Relaxed surfaces of ScNi4Zn (F-43m)

Miller indices refer to the conventional cell with roughly a = 6.7 Å. A slab's termination, or an adsorbate's site, needn't be the most stable one. Unless it was free, the lattice is the bulk crystal's, which may come from another functional.

A (100) slab with Ni2ScZn4 beyond the crystal's formula (10 Ni, 3 Sc and 6 Zn atoms), relaxed in r2SCAN+rVV10:
19
Lattice="4.7133 0 0 0 4.7133 0 0 0 24.8984" pbc="T T F"
Zn 2.547 0.034 7.676
Zn 1.265 2.389 7.948
Ni 3.657 2.39 8.32
Sc 0.041 0.032 9.237
Ni 2.351 1.228 9.901
Ni 2.35 3.55 9.905
Zn 4.684 2.39 10.836
Ni 1.143 0.033 11.613
Ni 3.51 0.034 11.617
Sc 2.323 2.39 12.449
Ni 4.68 1.204 13.282
Ni 4.68 3.57 13.285
Zn 2.324 0.029 14.062
Ni 1.164 2.363 14.993
Ni 3.486 2.363 14.997
Sc 4.682 4.672 15.662
Ni 2.323 1.056 16.578
Zn 2.324 3.448 16.951
Zn 4.68 2.167 17.222

A (100) slab with ScZn5 beyond the crystal's formula (28 Ni, 8 Sc and 12 Zn atoms), relaxed in r2SCAN+rVV10:
48
Lattice="6.6656 0 0 0 6.6656 0 0 0 28.2312" pbc="T T F"
Zn 5.211 1.503 7.693
Zn 2.679 0.731 7.962
Zn 5.984 4.037 7.959
Ni 0.92 2.228 8.422
Ni 4.487 5.795 8.423
Sc 3.285 3.43 9.129
Sc 0.14 6.575 9.243
Ni 4.145 0.891 9.913
Ni 5.823 2.572 9.908
Ni 0.857 4.13 9.908
Ni 2.586 5.858 9.91
Zn 1.694 1.719 10.852
Zn 4.996 5.023 10.853
Ni 5.844 0.878 11.59
Ni 4.164 2.557 11.603
Ni 2.511 4.202 11.603
Ni 0.851 5.862 11.608
Sc 3.339 0.05 12.477
Sc 6.664 3.375 12.473
Ni 0.827 0.867 13.27
Ni 2.509 2.552 13.277
Ni 4.153 4.21 13.284
Ni 5.838 5.891 13.262
Zn 4.999 1.718 14.116
Zn 1.666 5.044 14.116
Ni 5.846 4.21 14.948
Ni 2.505 0.867 14.962
Ni 0.823 2.552 14.954
Ni 4.161 5.891 14.969
Sc 6.66 0.05 15.754
Sc 3.334 3.375 15.758
Ni 4.154 0.878 16.641
Ni 5.835 2.557 16.628
Ni 0.822 4.202 16.628
Ni 2.482 5.862 16.623
Zn 1.639 1.719 17.379
Zn 5.003 5.023 17.379
Ni 5.853 0.891 18.318
Ni 4.175 2.572 18.323
Ni 2.475 4.13 18.323
Ni 0.747 5.858 18.321
Sc 3.193 6.575 18.989
Sc 0.047 3.43 19.103
Ni 2.412 2.228 19.809
Ni 5.512 5.795 19.808
Zn 0.654 0.731 20.269
Zn 4.014 4.037 20.272
Zn 4.787 1.503 20.538

A (100) slab with Ni2ScZn5 beyond the crystal's formula (22 Ni, 6 Sc and 10 Zn atoms), relaxed in r2SCAN+rVV10:
38
Lattice="6.6656 0 0 0 6.6656 0 0 0 24.8984" pbc="T T F"
Zn 4.96 1.522 7.677
Zn 1.83 5.054 7.68
Zn 5.884 4.138 7.94
Ni 2.539 0.812 8.261
Ni 0.914 2.451 8.289
Ni 4.228 5.79 8.316
Sc 0.029 0.006 9.22
Sc 3.35 3.326 9.221
Ni 4.168 0.827 9.947
Ni 5.844 2.533 9.882
Ni 0.822 4.178 9.891
Ni 2.527 5.853 9.949
Zn 1.673 1.683 10.795
Zn 4.996 5.026 10.827
Ni 5.842 0.864 11.62
Ni 4.169 2.532 11.614
Ni 2.495 4.177 11.622
Ni 0.821 5.855 11.616
Sc 3.333 0.028 12.449
Sc 0 3.353 12.449
Ni 0.824 0.864 13.279
Ni 2.497 2.532 13.284
Ni 4.171 4.177 13.277
Ni 5.844 5.855 13.282
Zn 4.992 1.683 14.103
Zn 1.669 5.026 14.072
Ni 4.139 5.853 14.949
Ni 2.498 0.827 14.952
Ni 0.821 2.533 15.016
Ni 5.844 4.178 15.008
Sc 6.637 0.006 15.678
Sc 3.316 3.326 15.677
Ni 4.126 0.812 16.637
Ni 5.752 2.451 16.609
Ni 2.438 5.79 16.582
Zn 0.782 4.138 16.958
Zn 1.706 1.522 17.222
Zn 4.836 5.054 17.218

A (100) slab with Ni2Sc3Zn3 beyond the crystal's formula (22 Ni, 8 Sc and 8 Zn atoms), relaxed in r2SCAN+rVV10:
38
Lattice="6.6656 0 0 0 6.6656 0 0 0 24.8984" pbc="T T F"
Sc 3.29 3.505 7.606
Sc 0.189 6.606 7.607
Zn 4.168 0.815 8.028
Ni 5.896 2.54 8.23
Ni 0.801 4.117 8.281
Ni 2.564 5.881 8.3
Zn 1.669 1.703 9.21
Zn 5.053 4.983 9.211
Ni 5.839 0.811 9.884
Ni 4.159 2.491 9.876
Ni 2.505 4.155 9.946
Ni 0.838 5.822 9.948
Sc 0 3.316 10.815
Sc 3.34 6.657 10.82
Ni 0.816 0.812 11.608
Ni 2.515 2.486 11.601
Ni 4.16 4.133 11.605
Ni 5.833 5.832 11.603
Zn 4.999 1.654 12.449
Zn 1.666 4.985 12.449
Ni 2.516 0.812 13.291
Ni 0.818 2.486 13.298
Ni 5.839 4.133 13.293
Ni 4.165 5.832 13.295
Sc 3.333 3.316 14.083
Sc 6.659 6.657 14.079
Ni 4.159 0.811 15.015
Ni 5.839 2.491 15.023
Ni 0.828 4.155 14.952
Ni 2.495 5.822 14.951
Zn 1.664 1.703 15.688
Zn 4.945 4.983 15.687
Ni 2.532 4.117 16.618
Ni 0.769 5.881 16.599
Ni 4.103 2.54 16.668
Zn 5.831 0.815 16.87
Sc 0.043 3.505 17.292
Sc 3.144 6.606 17.291

A (100) slab with Ni2ScZn2 beyond the crystal's formula (14 Ni, 4 Sc and 5 Zn atoms), relaxed in r2SCAN+rVV10:
23
Lattice="4.7133 0 0 0 4.7133 0 0 0 26.5527" pbc="T T F"
Zn 3.848 0.037 7.119
Ni 1.552 0.038 7.689
Sc 2.333 2.393 8.324
Ni 4.69 1.178 9.077
Ni 4.691 3.608 9.075
Zn 2.346 0.036 10.05
Ni 3.498 2.394 10.743
Ni 1.141 2.394 10.752
Sc 4.684 0.035 11.652
Ni 2.322 1.227 12.427
Ni 2.322 3.554 12.435
Zn 4.677 2.393 13.276
Ni 1.13 0.035 14.125
Ni 3.516 0.035 14.118
Sc 2.321 2.386 14.901
Ni 4.676 1.216 15.801
Ni 4.676 3.572 15.809
Zn 2.321 0.01 16.502
Ni 1.178 2.38 17.476
Ni 3.462 2.379 17.478
Sc 4.677 0.023 18.229
Ni 2.319 0.804 18.864
Zn 2.32 3.222 19.434

A (100) slab with Ni2Sc2Zn10 beyond the crystal's formula (18 Ni, 6 Sc and 14 Zn atoms), relaxed in r2SCAN+rVV10:
38
Lattice="6.6656 0 0 0 6.6656 0 0 0 24.8984" pbc="T T F"
Zn 5.032 1.535 7.691
Zn 1.831 4.998 7.686
Zn 2.585 0.781 7.935
Zn 0.901 2.456 8.025
Zn 5.829 4.192 7.973
Ni 4.241 5.794 8.348
Sc 3.389 3.347 9.248
Sc 0.014 6.637 9.247
Ni 4.134 0.869 9.929
Ni 5.89 2.499 9.868
Ni 0.862 4.135 9.855
Ni 2.495 5.896 9.917
Zn 1.675 1.685 10.881
Zn 4.997 5.03 10.858
Ni 5.832 0.844 11.62
Ni 4.183 2.552 11.62
Ni 2.511 4.2 11.601
Ni 0.813 5.836 11.602
Sc 3.333 0.03 12.449
Sc 0 3.357 12.449
Ni 0.834 0.844 13.279
Ni 2.483 2.552 13.278
Ni 4.155 4.2 13.297
Ni 5.853 5.836 13.296
Zn 4.991 1.685 14.018
Zn 1.668 5.03 14.04
Ni 2.532 0.869 14.969
Ni 0.776 2.499 15.031
Ni 5.804 4.135 15.044
Ni 4.171 5.896 14.982
Sc 3.277 3.347 15.65
Sc 6.651 6.637 15.651
Ni 2.425 5.794 16.551
Zn 5.765 2.456 16.874
Zn 0.836 4.192 16.925
Zn 4.081 0.781 16.963
Zn 1.633 1.535 17.207
Zn 4.834 4.998 17.213

A (100) slab with Ni2Sc2Zn3 beyond the crystal's formula (10 Ni, 4 Sc and 5 Zn atoms), relaxed in r2SCAN+rVV10:
19
Lattice="4.7133 0 0 0 4.7133 0 0 0 24.8984" pbc="T T F"
Sc 0.024 0.232 7.6
Zn 2.382 3.498 8.048
Ni 2.382 1.235 8.257
Zn 0.024 2.43 9.246
Ni 1.198 4.697 9.903
Ni 3.561 4.699 9.91
Sc 2.379 2.342 10.832
Ni 0.023 1.138 11.604
Ni 0.023 3.524 11.601
Zn 2.378 4.692 12.449
Ni 1.218 2.333 13.294
Ni 3.546 2.334 13.297
Sc 0.015 4.691 14.066
Ni 2.373 1.158 14.995
Ni 2.371 3.509 14.989
Zn 4.64 2.333 15.652
Ni 1.122 4.687 16.641
Zn 3.572 4.688 16.85
Sc 2.124 2.333 17.298

A (100) slab with Sc3Zn5 beyond the crystal's formula (20 Ni, 8 Sc and 10 Zn atoms), relaxed in r2SCAN+rVV10:
38
Lattice="6.6656 0 0 0 6.6656 0 0 0 24.8984" pbc="T T F"
Sc 3.142 3.524 7.584
Sc 0.191 6.475 7.584
Zn 4.129 0.796 7.991
Zn 5.87 2.537 7.991
Ni 0.788 4.121 8.309
Ni 2.545 5.877 8.309
Zn 1.666 1.666 9.225
Zn 4.999 4.999 9.225
Ni 5.845 0.821 9.843
Ni 4.154 2.512 9.843
Ni 2.499 4.167 9.964
Ni 0.834 5.832 9.964
Sc 3.338 0.006 10.835
Sc 6.66 3.327 10.835
Ni 0.813 0.835 11.6
Ni 2.52 2.497 11.6
Ni 4.168 4.146 11.6
Ni 5.83 5.853 11.6
Zn 4.999 1.666 12.449
Zn 1.666 4.999 12.449
Ni 2.52 0.835 13.298
Ni 0.813 2.497 13.298
Ni 5.83 4.146 13.298
Ni 4.168 5.853 13.298
Sc 6.66 0.006 14.064
Sc 3.338 3.327 14.064
Ni 0.834 4.167 14.935
Ni 2.499 5.832 14.935
Ni 4.154 0.821 15.056
Ni 5.845 2.512 15.056
Zn 1.666 1.666 15.673
Zn 4.999 4.999 15.673
Ni 2.545 4.121 16.589
Ni 0.788 5.877 16.589
Zn 5.87 0.796 16.907
Zn 4.129 2.537 16.907
Sc 0.191 3.524 17.314
Sc 3.142 6.475 17.314

A (100) slab with Sc beyond the crystal's formula (12 Ni, 4 Sc and 3 Zn atoms), relaxed in r2SCAN+rVV10:
19
Lattice="4.7133 0 0 0 4.7133 0 0 0 24.8984" pbc="T T F"
Sc 0 0 7.625
Ni 2.357 1.241 8.271
Ni 2.357 3.473 8.271
Zn 0 2.357 9.192
Ni 1.175 0 9.92
Ni 3.539 0 9.92
Sc 2.357 2.357 10.803
Ni 0 1.163 11.608
Ni 0 3.55 11.608
Zn 2.357 0 12.449
Ni 1.194 2.357 13.29
Ni 3.52 2.357 13.29
Sc 0 0 14.096
Ni 2.357 1.182 14.979
Ni 2.357 3.531 14.979
Zn 0 2.357 15.706
Ni 1.116 0 16.628
Ni 3.597 0 16.628
Sc 2.357 2.357 17.274

A (100) slab with ScZn6 beyond the crystal's formula (8 Ni, 3 Sc and 8 Zn atoms), relaxed in r2SCAN+rVV10:
19
Lattice="4.7133 0 0 0 4.7133 0 0 0 24.8984" pbc="T T F"
Zn 2.357 0 7.694
Zn 1.161 2.357 8.004
Zn 3.553 2.357 8.004
Sc 0 0 9.27
Ni 2.357 1.202 9.888
Ni 2.357 3.511 9.888
Zn 0 2.357 10.886
Ni 1.175 0 11.611
Ni 3.538 0 11.611
Sc 2.357 2.357 12.449
Ni 0 1.175 13.287
Ni 0 3.538 13.287
Zn 2.357 0 14.012
Ni 1.202 2.357 15.011
Ni 3.511 2.357 15.011
Sc 0 0 15.628
Zn 2.357 1.161 16.895
Zn 2.357 3.553 16.895
Zn 0 2.357 17.205
